Relaxed point defects in Ge2SeS (Pmn21)

Each is one defect in a periodic cell, named by the atoms that it adds and removes. Nearby atoms may have rearranged, and its site needn't be the most stable one. Unless it was free, the lattice is the bulk crystal's, which may come from another functional.

One interstitial H atom (Ge24HS12Se12, charge +1), loosely relaxed in r2SCAN+rVV10:
49
Lattice="3.7027 0 -8.9994 11.1082 0 0 0 -10.7499 4.4997" pbc="T T T"
Se 5.513 -1.044 -6.775
Se 9.226 -1.04 -6.765
Se 12.92 -1.039 -6.77
S 11.168 -4.413 -6.657
S 3.73 -4.424 -6.639
S 7.463 -4.366 -6.58
Ge 12.999 -4.482 -5.34
Ge 5.638 -4.036 -4.99
Ge 9.305 -4.048 -4.981
Se 3.678 -9.62 -4.525
Se 7.382 -9.624 -4.52
Se 11.094 -9.622 -4.526
H 13.043 -3.278 -4.426
S 13.003 -6.465 -4.306
S 9.277 -6.358 -4.322
S 5.587 -6.347 -4.322
Ge 3.672 -1.308 -3.959
Ge 11.065 -1.322 -3.95
Ge 7.353 -1.347 -3.944
Ge 3.805 -6.629 -2.691
Ge 7.43 -6.644 -2.728
Ge 11.072 -6.64 -2.704
Se 1.817 -0.971 -2.269
Se 5.513 -0.982 -2.265
Se 9.217 -0.999 -2.273
S 3.754 -4.281 -2.17
S 7.453 -4.287 -2.178
S 11.16 -4.304 -2.178
Ge 5.535 -9.304 -1.758
Ge 9.239 -9.3 -1.767
Ge 12.955 -9.3 -1.753
Ge 9.32 -3.957 -0.611
Ge 1.913 -3.949 -0.599
Ge 5.617 -3.927 -0.601
Se 7.382 -9.618 -0.067
Se 11.082 -9.598 -0.062
Se 3.687 -9.593 -0.048
S 9.29 -6.328 0.024
S 1.9 -6.285 0.093
S 5.566 -6.283 0.089
Ge 3.666 -1.376 0.544
Ge 7.368 -1.367 0.536
Ge 11.06 -1.366 0.534
Ge 7.428 -6.801 1.547
Ge 11.147 -6.802 1.561
Ge 3.732 -6.669 1.682
Ge 5.538 -9.253 2.801
Ge 9.245 -9.273 2.785
Ge 1.836 -9.243 2.801

One interstitial H atom (Ge24HS12Se12, charge -1), loosely relaxed in r2SCAN+rVV10:
49
Lattice="3.7027 0 -8.9994 11.1082 0 0 0 -10.7499 4.4997" pbc="T T T"
S 3.765 -4.46 -6.821
S 7.369 -4.407 -6.818
S 11.116 -4.402 -6.808
Se 5.458 -1.056 -6.772
Se 9.167 -1.026 -6.781
Se 12.858 -1.02 -6.761
Ge 5.571 -4.04 -5.289
Ge 9.579 -3.997 -4.986
Ge 12.695 -4.046 -5.003
Se 7.338 -9.699 -4.552
Se 3.637 -9.669 -4.535
Se 11.024 -9.669 -4.545
S 5.547 -6.301 -4.391
S 9.302 -6.301 -4.311
S 12.888 -6.332 -4.301
H 11.135 -4.023 -4.164
Ge 3.607 -1.502 -3.976
Ge 7.323 -1.493 -3.965
Ge 11.005 -1.305 -3.986
Ge 3.7 -6.635 -2.795
Ge 7.388 -6.632 -2.812
Ge 11.074 -6.728 -2.693
Se 1.748 -1.078 -2.291
Se 5.469 -1.126 -2.279
Se 9.175 -1.062 -2.272
S 7.424 -4.383 -2.069
S 3.688 -4.396 -2.016
S 11.145 -4.491 -1.839
Ge 5.494 -9.31 -1.706
Ge 9.165 -9.279 -1.729
Ge 12.922 -9.27 -1.71
Ge 5.562 -4.136 -0.488
Ge 9.278 -4.161 -0.397
Ge 1.899 -4.224 -0.222
Se 3.644 -9.728 -0.028
Se 7.332 -9.718 -0.027
Se 11.029 -9.591 -0.032
S 1.893 -6.591 0.134
S 5.545 -6.479 0.13
S 9.21 -6.503 0.154
Ge 7.311 -1.404 0.545
Ge 10.995 -1.413 0.548
Ge 3.61 -1.441 0.551
Ge 7.374 -6.766 1.715
Ge 11.123 -6.768 1.732
Ge 3.706 -6.721 1.759
Ge 5.482 -9.375 2.739
Ge 1.793 -9.339 2.766
Ge 9.187 -9.317 2.783

One interstitial H atom (Ge24HS12Se12, atomic moments summing to 0.6 μB), loosely relaxed in r2SCAN+rVV10:
49
Lattice="3.7027 0 -8.9994 11.1082 0 0 0 -10.7499 4.4997" pbc="T T T"
Se 5.507 -1.079 -6.772
Se 9.231 -1.093 -6.769
S 7.447 -4.38 -6.687
S 11.143 -4.398 -6.698
Se 12.924 -1.107 -6.743
S 3.737 -4.415 -6.649
Ge 5.603 -4.077 -5.077
Ge 9.305 -4.074 -5.119
Ge 12.992 -4.095 -5.076
Se 3.652 -9.709 -4.534
Se 7.382 -9.713 -4.523
Se 11.106 -9.685 -4.545
H 3.676 -2.272 -4.543
S 5.58 -6.397 -4.418
S 9.282 -6.388 -4.419
S 12.98 -6.413 -4.396
Ge 7.385 -1.411 -4.032
Ge 11.049 -1.423 -4.018
Ge 3.653 -0.996 -3.682
Ge 3.728 -6.703 -2.821
Ge 7.425 -6.691 -2.836
Ge 11.122 -6.705 -2.825
Se 9.219 -1.048 -2.315
S 3.735 -4.379 -2.168
S 7.441 -4.375 -2.197
S 11.151 -4.394 -2.167
Se 1.738 -1.088 -2.198
Se 5.584 -1.084 -2.225
Ge 5.594 -9.304 -1.886
Ge 12.896 -9.324 -1.83
Ge 9.247 -9.335 -1.748
Ge 1.904 -4.061 -0.573
Ge 5.596 -4.057 -0.596
Ge 9.299 -4.065 -0.61
Se 3.696 -9.494 -0.188
Se 7.35 -9.661 -0.09
Se 11.104 -9.665 -0.051
S 1.871 -6.382 0.084
S 5.589 -6.374 0.054
S 9.282 -6.383 0.092
Ge 7.38 -1.458 0.548
Ge 3.659 -1.496 0.569
Ge 11.055 -1.472 0.553
Ge 3.735 -6.694 1.642
Ge 7.419 -6.7 1.644
Ge 11.132 -6.719 1.662
Ge 9.249 -9.299 2.742
Ge 1.822 -9.275 2.822
Ge 5.546 -9.275 2.817
